Relaxed structures from a DFT study of interstitial H near the interface of pseudomorphic Si0.75Ge0.25 on Si(001)

They can include metastable forms and reference structures, such as a clean host or a free molecule. Learned potentials proposed many of the starting structures, and made any amorphous part.

A periodic cell (Ge30HSi210, charge -1), relaxed in r2SCAN:
241
Lattice="12.174 0 0 0 12.174 0 0 0 32.9198" pbc="T T T"
Si 7.915 0.597 0.691
Si 11.564 1.851 0.696
Si 3.038 3.031 0.714
Si 6.681 4.285 0.693
Ge 10.344 5.473 0.717
Si 1.83 6.683 0.712
Si 5.47 7.923 0.709
Ge 9.122 9.133 0.716
Ge 0.629 10.307 0.694
Si 4.269 11.563 0.718
Ge 0.013 0.023 2.091
Si 3.66 1.214 2.084
Ge 7.31 2.441 2.086
Si 10.969 3.631 2.109
Si 2.408 4.849 2.065
Si 6.106 6.106 2.059
Si 9.751 7.307 2.122
Si 1.231 8.478 2.111
Si 4.857 9.736 2.09
Si 8.474 10.976 2.091
Ge 4.25 5.494 3.443
Si 7.911 6.707 3.442
Si 1.864 0.607 3.471
Si 5.47 1.795 3.465
Si 9.163 3.027 3.48
Si 0.604 4.272 3.462
Si 11.581 7.892 3.479
Si 3.041 9.132 3.469
Si 6.672 10.35 3.464
Ge 10.307 11.565 3.5
Si 6.09 0 4.843
Si 3.614 7.316 4.845
Si 7.295 8.513 4.795
Si 10.973 9.706 4.833
Si 2.466 10.97 4.828
Si 9.721 1.241 4.896
Ge 1.212 2.432 4.872
Ge 4.871 3.623 4.881
Ge 8.533 4.875 4.858
Si 0.005 6.074 4.859
Si 7.889 0.637 6.227
Si 1.823 6.677 6.227
Ge 5.481 7.88 6.211
Ge 9.134 9.078 6.206
Ge 0.62 10.362 6.226
Si 4.263 11.609 6.204
Si 11.537 1.823 6.272
Si 3.033 3.045 6.287
Si 6.708 4.249 6.268
Si 10.383 5.462 6.255
Si 0.002 0.025 7.643
Si 3.66 1.218 7.621
Si 7.305 2.435 7.626
Si 10.959 3.647 7.641
Si 2.431 4.873 7.627
Si 6.081 6.049 7.631
Si 9.72 7.247 7.622
Si 1.208 8.492 7.585
Ge 4.882 9.781 7.605
Ge 8.539 10.972 7.618
Si 1.837 0.622 8.989
Si 5.478 1.848 8.986
Si 9.128 3.028 9.002
Si 0.615 4.261 9.003
Si 4.262 5.44 8.995
Si 7.905 6.646 8.982
Ge 11.553 7.912 9.002
Ge 3.006 9.133 9.002
Si 6.712 10.35 9.007
Si 10.378 11.574 9.023
Ge 6.118 0.02 10.384
Si 9.732 1.208 10.372
Si 1.259 2.445 10.357
Si 4.868 3.638 10.387
Si 8.488 4.839 10.361
Si 0.022 6.073 10.383
Ge 3.66 7.264 10.415
Ge 7.315 8.5 10.384
Si 10.956 9.762 10.408
Si 2.379 10.976 10.373
Ge 11.597 1.791 11.741
Ge 10.322 5.509 11.739
Si 7.952 0.626 11.794
Si 3.043 3.051 11.762
Si 6.688 4.253 11.757
Si 1.802 6.668 11.789
Si 5.503 7.86 11.803
Si 9.145 9.16 11.776
Si 0.609 10.338 11.772
Ge 4.221 11.561 11.763
Si 3.609 1.226 13.139
Si 7.32 2.45 13.136
Si 2.45 4.869 13.146
Si 9.692 7.34 13.139
Si 1.243 8.52 13.128
Ge 10.962 3.65 13.169
Si 6.1 6.05 13.17
Ge 4.886 9.702 13.192
Si 8.529 10.964 13.156
Si 0.009 12.13 13.166
Si 1.826 0.571 14.52
Ge 5.468 1.798 14.521
Si 9.113 3.051 14.534
Si 0.649 4.256 14.517
Si 4.266 5.466 14.534
Si 7.912 6.689 14.537
Ge 11.555 7.938 14.507
Si 10.353 11.547 14.524
Si 3.022 9.097 14.56
Si 6.739 10.347 14.564
Ge 9.704 1.203 15.919
Ge 1.215 2.414 15.919
Si 4.823 3.636 15.89
Si 8.58 4.88 15.878
Ge 0.032 6.072 15.929
Si 3.671 7.286 15.912
Si 7.32 8.509 15.91
Si 10.949 9.761 15.925
Si 2.435 10.941 15.903
Si 6.092 12.143 15.931
H 6.169 5.858 16.109
Si 6.61 4.537 17.081
Si 7.859 0.635 17.328
Si 11.543 1.825 17.312
Si 3.059 3.036 17.301
Si 10.35 5.457 17.296
Si 1.872 6.707 17.303
Si 5.492 7.909 17.271
Si 9.128 9.137 17.28
Si 0.608 10.357 17.276
Si 4.25 11.564 17.276
Si 7.256 2.562 18.555
Si 9.735 7.302 18.639
Si 1.224 8.531 18.645
Si 4.867 9.741 18.628
Si 8.507 10.964 18.642
Si 3.666 1.216 18.652
Si 10.943 3.647 18.67
Si 2.449 4.87 18.657
Si 6.076 6.135 18.701
Si 12.172 12.173 18.653
Si 1.831 0.61 20.006
Si 5.512 1.844 19.979
Si 9.084 3.036 19.981
Si 0.611 4.262 20.007
Si 4.262 5.481 20.037
Si 7.919 6.707 20.03
Si 11.564 7.914 19.998
Si 3.048 9.141 20.005
Si 6.686 10.353 20.005
Si 10.337 11.568 20.005
Si 6.086 0.016 21.354
Si 9.729 1.231 21.355
Si 1.219 2.435 21.368
Si 4.872 3.64 21.369
Si 8.524 4.863 21.364
Si 0 6.09 21.365
Si 3.643 7.313 21.375
Si 7.305 8.536 21.374
Si 10.952 9.741 21.363
Si 2.436 10.959 21.37
Si 7.912 0.611 22.722
Si 11.559 1.828 22.72
Si 3.045 3.042 22.728
Si 6.696 4.262 22.726
Si 10.347 5.477 22.724
Si 1.819 6.704 22.733
Si 5.476 7.918 22.728
Si 9.13 9.14 22.733
Si 0.605 10.351 22.726
Si 4.266 11.572 22.723
Si 12.17 0.005 24.086
Si 3.651 1.218 24.089
Si 7.305 2.436 24.086
Si 10.958 3.653 24.087
Si 2.433 4.872 24.086
Si 6.085 6.088 24.086
Si 9.738 7.305 24.085
Si 1.21 8.527 24.092
Si 4.868 9.745 24.087
Si 8.522 10.966 24.091
Si 1.824 0.611 25.448
Si 5.479 1.827 25.446
Si 9.131 3.043 25.447
Si 0.609 4.263 25.448
Si 4.26 5.48 25.446
Si 7.913 6.696 25.447
Si 3.042 9.135 25.447
Si 6.695 10.35 25.448
Si 11.559 7.915 25.451
Si 10.347 11.571 25.453
Si 6.084 0.001 26.81
Si 9.74 1.222 26.815
Si 1.218 2.438 26.811
Si 4.869 3.652 26.806
Si 8.519 4.868 26.809
Si 12.171 6.088 26.811
Si 3.65 7.307 26.804
Si 7.305 8.522 26.807
Si 10.954 9.742 26.812
Si 2.433 10.96 26.809
Si 7.909 0.609 28.171
Si 11.567 1.831 28.175
Si 3.046 3.045 28.17
Si 6.692 4.258 28.17
Si 10.344 5.475 28.17
Si 1.826 6.699 28.168
Si 5.478 7.911 28.163
Si 9.128 9.133 28.172
Si 0.609 10.349 28.169
Si 4.258 11.567 28.172
Si 0.004 0.002 29.53
Si 3.652 1.221 29.535
Si 7.298 2.432 29.535
Si 10.956 3.654 29.54
Si 2.436 4.873 29.529
Si 6.079 6.084 29.528
Si 9.733 7.301 29.527
Si 1.22 8.524 29.531
Si 4.872 9.735 29.523
Si 8.52 10.96 29.534
Si 1.828 0.609 30.896
Si 5.474 1.826 30.904
Si 9.124 3.039 30.895
Si 0.616 4.264 30.894
Si 4.256 5.479 30.899
Si 7.902 6.696 30.885
Si 11.563 7.907 30.88
Si 3.054 9.125 30.89
Si 6.691 10.349 30.89
Si 10.351 11.572 30.888
Si 8.495 4.866 32.241
Si 0.019 6.096 32.249
Si 7.276 8.514 32.245
Si 10.953 9.734 32.224
Si 2.473 10.959 32.243
Si 9.742 1.217 32.262
Si 1.22 2.437 32.258
Si 4.857 3.653 32.266
Si 3.65 7.303 32.268
Si 6.086 12.17 32.261

A periodic cell (Ge30HSi210, charge -1), relaxed in r2SCAN:
241
Lattice="12.174 0 0 0 12.174 0 0 0 32.9198" pbc="T T T"
Si 7.913 0.598 0.687
Si 11.562 1.854 0.692
Si 3.038 3.032 0.711
Si 6.679 4.286 0.69
Ge 10.343 5.475 0.714
Si 1.828 6.684 0.71
Si 5.469 7.925 0.707
Ge 9.12 9.134 0.713
Ge 0.627 10.308 0.691
Si 4.267 11.565 0.714
Ge 0.01 0.026 2.086
Si 3.657 1.216 2.079
Ge 7.308 2.444 2.081
Si 10.968 3.635 2.103
Si 2.406 4.85 2.061
Si 6.103 6.108 2.055
Si 9.747 7.309 2.119
Si 1.227 8.48 2.108
Si 4.852 9.739 2.085
Si 8.47 10.979 2.086
Ge 4.245 5.5 3.437
Si 7.907 6.714 3.435
Si 1.86 0.614 3.463
Si 5.466 1.803 3.457
Si 9.161 3.036 3.47
Si 0.601 4.278 3.457
Si 11.576 7.898 3.474
Si 3.036 9.139 3.465
Si 6.665 10.358 3.456
Ge 10.302 11.572 3.492
Si 6.085 0.009 4.834
Ge 8.528 4.882 4.848
Si 3.607 7.323 4.839
Si 7.287 8.523 4.782
Si 10.967 9.714 4.822
Si 2.461 10.979 4.82
Si 9.72 1.251 4.883
Ge 1.207 2.437 4.864
Ge 4.865 3.63 4.873
Si 0 6.08 4.851
Si 7.886 0.654 6.211
Si 10.376 5.471 6.245
Si 1.816 6.689 6.221
Ge 5.475 7.892 6.201
Ge 9.124 9.092 6.191
Ge 0.613 10.375 6.216
Si 4.256 11.624 6.194
Si 11.531 1.831 6.263
Si 3.026 3.055 6.28
Si 6.702 4.261 6.258
Si 12.169 0.035 7.639
Si 3.652 1.232 7.615
Si 7.299 2.448 7.613
Si 10.952 3.656 7.631
Si 2.421 4.884 7.617
Si 6.074 6.061 7.618
Si 9.705 7.26 7.601
Si 1.201 8.508 7.574
Ge 4.877 9.797 7.589
Ge 8.538 10.995 7.599
Si 1.829 0.636 8.984
Si 5.473 1.864 8.973
Si 9.12 3.039 8.989
Si 0.604 4.274 8.991
Si 4.253 5.457 8.976
Si 7.898 6.659 8.965
Ge 11.532 7.934 8.976
Ge 3 9.157 8.987
Si 6.71 10.38 8.977
Si 10.369 11.587 9.017
Si 1.246 2.46 10.349
Si 8.48 4.851 10.346
Si 12.167 6.095 10.345
Ge 7.316 8.531 10.343
Ge 6.115 0.04 10.37
Si 9.726 1.223 10.362
Si 4.86 3.657 10.37
Ge 3.652 7.282 10.394
Si 10.943 9.771 10.399
Si 2.374 10.994 10.37
Ge 11.587 1.804 11.739
Si 3.043 3.061 11.746
Si 6.682 4.256 11.744
Ge 10.312 5.514 11.727
Si 1.77 6.706 11.743
Si 7.948 0.635 11.785
Si 5.501 7.915 11.759
Si 9.131 9.165 11.769
Si 0.599 10.352 11.76
Ge 4.219 11.595 11.759
Si 3.6 1.254 13.146
Si 7.327 2.464 13.127
Si 2.376 4.889 13.073
Si 6.131 6.112 13.09
Si 9.689 7.341 13.134
Si 1.23 8.535 13.114
Si 8.529 10.973 13.149
Ge 10.955 3.665 13.171
Ge 4.877 9.727 13.176
Si 0.004 12.143 13.158
Si 4.145 5.809 14.248
Si 1.819 0.586 14.513
Ge 5.502 1.755 14.51
Si 9.1 3.063 14.538
Si 0.643 4.267 14.523
Si 7.908 6.691 14.53
Ge 11.547 7.95 14.502
Si 3.005 9.145 14.539
Si 6.741 10.334 14.545
Si 10.353 11.552 14.516
H 4.547 4.576 15.24
Ge 9.725 1.212 15.914
Ge 1.233 2.423 15.911
Si 8.521 4.875 15.903
Ge 0.014 6.077 15.925
Si 3.635 7.362 15.912
Si 7.321 8.505 15.904
Si 10.945 9.768 15.921
Si 2.421 10.963 15.907
Si 6.099 12.109 15.934
Si 4.991 3.355 16.183
Si 7.89 0.579 17.312
Si 11.567 1.818 17.317
Si 10.33 5.456 17.297
Si 1.863 6.686 17.304
Si 5.492 7.902 17.265
Si 9.135 9.117 17.279
Si 0.607 10.35 17.279
Si 4.254 11.535 17.278
Si 3.041 2.987 17.374
Si 6.773 4.248 17.354
Si 9.743 7.294 18.645
Si 1.227 8.517 18.643
Si 4.871 9.715 18.639
Si 3.656 1.158 18.686
Si 7.336 2.404 18.689
Si 10.958 3.641 18.665
Si 2.455 4.862 18.667
Si 6.088 6.087 18.652
Si 8.523 10.932 18.658
Si 0.004 12.159 18.66
Si 1.825 0.573 20.04
Si 5.488 1.804 20.024
Si 9.157 3.014 20.047
Si 0.618 4.249 20.015
Si 4.277 5.465 20.023
Si 7.921 6.687 20.012
Si 11.575 7.897 20.005
Si 3.049 9.115 20.011
Si 6.694 10.327 20.011
Si 10.353 11.544 20.018
Si 9.759 1.188 21.395
Si 1.226 2.418 21.378
Si 4.88 3.634 21.382
Si 8.528 4.857 21.374
Si 0.008 6.074 21.374
Si 3.657 7.292 21.377
Si 7.307 8.507 21.378
Si 10.964 9.717 21.373
Si 2.44 10.926 21.393
Si 6.096 12.152 21.382
Si 7.922 0.587 22.741
Si 11.581 1.807 22.745
Si 3.05 3.03 22.737
Si 6.705 4.246 22.738
Si 10.354 5.466 22.732
Si 1.832 6.682 22.736
Si 5.483 7.899 22.738
Si 9.136 9.114 22.734
Si 0.611 10.323 22.743
Si 4.269 11.549 22.741
Si 3.658 1.203 24.095
Si 7.313 2.418 24.095
Si 10.962 3.639 24.096
Si 2.439 4.856 24.095
Si 6.092 6.072 24.096
Si 9.744 7.289 24.097
Si 1.219 8.503 24.102
Si 4.876 9.724 24.098
Si 8.53 10.939 24.101
Si 0.011 12.155 24.102
Si 1.835 0.596 25.459
Si 5.484 1.813 25.453
Si 9.136 3.03 25.456
Si 0.613 4.25 25.456
Si 4.265 5.465 25.454
Si 7.918 6.682 25.456
Si 11.567 7.898 25.462
Si 3.048 9.119 25.456
Si 6.702 10.333 25.458
Si 10.355 11.553 25.46
Si 9.745 1.206 26.819
Si 1.222 2.425 26.816
Si 4.873 3.639 26.813
Si 8.523 4.854 26.815
Si 0.002 6.073 26.82
Si 3.656 7.292 26.813
Si 7.311 8.507 26.816
Si 10.962 9.727 26.819
Si 2.442 10.946 26.817
Si 6.09 12.161 26.815
Si 7.914 0.599 28.174
Si 11.571 1.821 28.177
Si 3.049 3.036 28.174
Si 6.695 4.248 28.175
Si 10.347 5.463 28.175
Si 1.83 6.689 28.173
Si 5.482 7.9 28.17
Si 9.134 9.122 28.176
Si 0.615 10.34 28.174
Si 4.264 11.557 28.178
Si 3.654 1.212 29.537
Si 7.301 2.423 29.536
Si 10.957 3.644 29.543
Si 2.439 4.864 29.532
Si 6.081 6.075 29.532
Si 9.736 7.292 29.531
Si 1.223 8.516 29.534
Si 4.875 9.726 29.528
Si 8.523 10.951 29.536
Si 0.007 12.168 29.533
Si 1.829 0.605 30.897
Si 5.475 1.822 30.903
Si 9.125 3.035 30.896
Si 0.617 4.26 30.895
Si 4.257 5.475 30.901
Si 7.904 6.691 30.887
Si 11.565 7.903 30.881
Si 3.055 9.12 30.893
Si 6.693 10.344 30.892
Si 10.352 11.568 30.889
Si 8.496 4.862 32.24
Si 0.02 6.093 32.247
Si 7.276 8.51 32.244
Si 10.953 9.73 32.222
Si 2.472 10.956 32.242
Si 9.742 1.214 32.26
Si 1.22 2.433 32.256
Si 4.857 3.649 32.265
Si 3.65 7.3 32.269
Si 6.086 12.166 32.26

A periodic cell (Ge30HSi210, charge +1), relaxed in r2SCAN:
241
Lattice="12.174 0 0 0 12.174 0 0 0 32.9198" pbc="T T T"
Si 7.92 0.604 0.687
Si 11.569 1.859 0.691
Si 3.043 3.037 0.709
Si 6.686 4.291 0.688
Ge 10.35 5.48 0.712
Si 1.835 6.69 0.707
Si 5.476 7.93 0.704
Ge 9.127 9.14 0.712
Ge 0.634 10.314 0.689
Si 4.275 11.57 0.714
Ge 0.019 0.03 2.084
Si 3.665 1.22 2.078
Ge 7.315 2.448 2.08
Si 10.973 3.637 2.101
Si 2.413 4.854 2.058
Si 6.112 6.112 2.052
Si 9.757 7.314 2.115
Si 1.236 8.485 2.103
Si 4.864 9.742 2.083
Si 8.479 10.983 2.084
Ge 4.255 5.499 3.432
Si 7.918 6.713 3.432
Si 1.869 0.613 3.462
Si 5.476 1.8 3.456
Si 9.168 3.033 3.471
Si 0.609 4.277 3.453
Si 11.587 7.898 3.469
Si 3.048 9.137 3.459
Si 6.678 10.356 3.456
Ge 10.314 11.571 3.491
Si 6.095 0.005 4.833
Ge 8.538 4.881 4.846
Si 0.009 6.079 4.847
Si 3.618 7.319 4.832
Si 7.303 8.518 4.784
Si 10.98 9.712 4.821
Si 2.474 10.975 4.815
Si 9.727 1.246 4.885
Ge 1.216 2.437 4.861
Ge 4.875 3.629 4.869
Si 7.896 0.64 6.214
Si 10.388 5.467 6.242
Si 1.828 6.68 6.213
Ge 5.487 7.883 6.193
Ge 9.144 9.079 6.192
Ge 0.63 10.366 6.21
Si 4.268 11.614 6.192
Si 11.542 1.827 6.261
Si 3.037 3.05 6.273
Si 6.713 4.254 6.253
Si 0.012 0.026 7.625
Si 3.661 1.224 7.608
Si 7.312 2.44 7.608
Si 10.965 3.653 7.628
Si 2.434 4.876 7.612
Si 6.087 6.054 7.614
Si 9.729 7.25 7.61
Si 1.213 8.494 7.568
Ge 4.889 9.782 7.585
Ge 8.548 10.974 7.6
Si 1.84 0.63 8.979
Si 5.484 1.852 8.963
Si 9.133 3.032 8.984
Si 0.619 4.268 8.99
Si 4.266 5.447 8.973
Si 7.91 6.65 8.963
Ge 11.563 7.913 8.991
Ge 3.012 9.133 8.978
Si 6.72 10.347 8.982
Si 10.393 11.565 9
Si 9.762 1.207 10.334
Si 1.255 2.455 10.348
Si 8.496 4.846 10.343
Si 2.371 10.97 10.345
Ge 6.128 0.022 10.35
Si 4.873 3.644 10.36
Si 0.031 6.075 10.374
Ge 3.663 7.265 10.395
Ge 7.322 8.502 10.366
Si 10.962 9.759 10.398
Si 7.988 0.596 11.738
Ge 11.597 1.8 11.739
Si 3.052 3.07 11.738
Si 6.686 4.261 11.732
Ge 10.326 5.511 11.726
Ge 4.229 11.54 11.716
Si 1.813 6.677 11.781
Si 5.504 7.866 11.777
Si 9.148 9.152 11.764
Si 0.612 10.342 11.76
Si 3.555 1.204 13.078
Si 7.401 2.449 13.052
Si 2.436 4.865 13.143
Si 9.709 7.336 13.133
Si 1.24 8.526 13.118
Si 8.547 10.961 13.141
Ge 10.956 3.663 13.167
Si 6.112 6.063 13.151
Ge 4.883 9.698 13.173
Si 0.013 12.137 13.154
Ge 5.591 1.485 14.256
Si 1.821 0.577 14.526
Si 9.105 3.067 14.546
Si 0.638 4.271 14.521
Si 4.244 5.548 14.499
Si 7.92 6.699 14.52
Ge 11.558 7.952 14.507
Si 3.015 9.126 14.543
Si 6.754 10.31 14.53
Si 10.362 11.553 14.513
H 5.272 2.747 15.291
Ge 9.734 1.217 15.906
Ge 1.223 2.433 15.909
Si 8.52 4.894 15.902
Ge 0.017 6.084 15.929
Si 3.648 7.336 15.919
Si 7.329 8.503 15.91
Si 10.95 9.774 15.922
Si 2.427 10.95 15.902
Si 6.118 12.069 15.947
Si 4.783 3.969 16.134
Si 7.897 0.611 17.303
Si 11.561 1.837 17.318
Si 6.742 4.335 17.345
Si 10.328 5.477 17.297
Si 1.854 6.719 17.312
Si 5.487 7.939 17.271
Si 9.136 9.14 17.281
Si 0.605 10.367 17.28
Si 4.241 11.564 17.274
Si 3.016 3.069 17.357
Si 9.743 7.319 18.649
Si 4.87 9.754 18.649
Si 0.002 0.008 18.657
Si 3.671 1.222 18.657
Si 7.294 2.447 18.656
Si 10.948 3.665 18.663
Si 2.422 4.907 18.698
Si 6.093 6.149 18.688
Si 1.222 8.547 18.651
Si 8.517 10.959 18.656
Si 1.83 0.622 20.011
Si 5.481 1.84 20.027
Si 9.125 3.052 20.019
Si 0.592 4.281 20.035
Si 4.268 5.5 20.034
Si 7.928 6.731 20.034
Si 11.57 7.927 20.009
Si 3.046 9.149 20.014
Si 6.694 10.36 20.017
Si 10.347 11.574 20.013
Si 6.092 0.011 21.38
Si 9.738 1.225 21.376
Si 1.22 2.447 21.375
Si 4.872 3.668 21.384
Si 8.52 4.884 21.376
Si 12.169 6.11 21.386
Si 3.652 7.327 21.385
Si 7.307 8.547 21.392
Si 10.957 9.75 21.374
Si 2.441 10.973 21.376
Si 7.917 0.619 22.74
Si 11.566 1.837 22.733
Si 3.043 3.059 22.738
Si 6.7 4.274 22.741
Si 10.345 5.492 22.74
Si 1.826 6.713 22.741
Si 5.48 7.929 22.743
Si 9.136 9.149 22.744
Si 0.611 10.362 22.732
Si 4.264 11.581 22.738
Si 0.002 0.013 24.095
Si 3.654 1.232 24.096
Si 7.309 2.446 24.097
Si 10.959 3.664 24.095
Si 2.436 4.885 24.097
Si 6.089 6.1 24.099
Si 9.739 7.317 24.1
Si 1.218 8.539 24.098
Si 4.872 9.756 24.1
Si 8.527 10.972 24.105
Si 1.828 0.623 25.454
Si 5.481 1.837 25.455
Si 9.135 3.053 25.456
Si 0.611 4.274 25.456
Si 4.263 5.49 25.455
Si 7.915 6.706 25.459
Si 11.566 7.926 25.457
Si 3.045 9.146 25.455
Si 6.699 10.36 25.459
Si 10.353 11.58 25.461
Si 6.088 0.012 26.816
Si 9.744 1.231 26.821
Si 1.221 2.449 26.816
Si 4.873 3.662 26.813
Si 8.523 4.877 26.816
Si 0.002 6.099 26.817
Si 3.654 7.317 26.811
Si 7.308 8.532 26.816
Si 10.96 9.751 26.818
Si 2.438 10.971 26.814
Si 7.914 0.618 28.175
Si 11.572 1.84 28.178
Si 3.049 3.055 28.174
Si 6.696 4.267 28.175
Si 10.349 5.484 28.174
Si 1.831 6.708 28.172
Si 5.481 7.92 28.169
Si 9.134 9.142 28.176
Si 0.615 10.359 28.173
Si 4.262 11.577 28.176
Si 0.009 0.011 29.532
Si 3.656 1.23 29.537
Si 7.303 2.441 29.537
Si 10.961 3.663 29.542
Si 2.441 4.882 29.531
Si 6.083 6.093 29.531
Si 9.738 7.31 29.529
Si 1.225 8.534 29.532
Si 4.876 9.745 29.526
Si 8.525 10.969 29.536
Si 1.833 0.617 30.896
Si 5.479 1.834 30.903
Si 9.13 3.047 30.894
Si 0.621 4.272 30.893
Si 4.261 5.487 30.899
Si 7.908 6.704 30.885
Si 11.568 7.915 30.88
Si 3.058 9.133 30.891
Si 6.696 10.357 30.89
Si 10.356 11.58 30.888
Si 8.501 4.873 32.239
Si 0.024 6.104 32.246
Si 7.281 8.522 32.242
Si 10.958 9.742 32.222
Si 2.478 10.967 32.241
Si 6.091 0.004 32.259
Si 9.747 1.225 32.26
Si 1.225 2.444 32.255
Si 4.862 3.66 32.264
Si 3.655 7.311 32.266
